Relaxed crystal structures

Ta2W5 (R-3m), relaxed in LDA:
{"group": "R-3m", "cell": {"a": 4.47, "c": 19.208}, "sites": [["Ta", "6c", 0, 0, 0.2858], ["W", "3a", 0, 0, 0], ["W", "6c", 0, 0, 0.1417], ["W", "6c", 0, 0, 0.4307]]}

Ta2W3 (I4/mmm), relaxed in r2SCAN:
{"group": "I4/mmm", "cell": {"a": 3.205, "c": 16.182}, "sites": [["W", "2a", 0, 0, 0], ["Ta", "4e", 0, 0, 0.1965], ["W", "4e", 0, 0, 0.4031]]}

Ta2W3 (P4/nmm), no spin, relaxed in r2SCAN:
{"group": "P4/nmm", "origin": 2, "cell": {"a": 3.209, "c": 16.139}, "sites": [["Ta", "2c", 0.25, 0.25, 0.0543], ["W", "2c", 0.25, 0.25, 0.8471], ["Ta", "2c", 0.25, 0.25, 0.253], ["W", "2c", 0.25, 0.25, 0.6442], ["W", "2c", 0.25, 0.25, 0.4504]]}

Ta3W2 (I4/mmm), relaxed in PBEsol:
{"group": "I4/mmm", "cell": {"a": 3.22, "c": 16.145}, "sites": [["Ta", "2a", 0, 0, 0], ["Ta", "4e", 0, 0, 0.1965], ["W", "4e", 0, 0, 0.4001]]}

Ta6W3Mo (P21/m), relaxed in r2SCAN:
{"group": "P2_1/m", "cell": {"a": 7.947, "b": 4.577, "c": 9.723, "beta": 105.96}, "sites": [["Ta", "2e", 0.046, 0.25, 0.4007], ["Ta", "2e", 0.2514, 0.25, 0.9971], ["Ta", "2e", 0.3496, 0.25, 0.301], ["Ta", "2e", 0.4461, 0.25, 0.6027], ["Ta", "2e", 0.6528, 0.25, 0.1976], ["Ta", "2e", 0.8538, 0.25, 0.8024], ["W", "2e", 0.1488, 0.25, 0.6992], ["W", "2e", 0.7466, 0.25, 0.501], ["W", "2e", 0.9531, 0.25, 0.1012], ["Mo", "2e", 0.5516, 0.25, 0.8987]]}
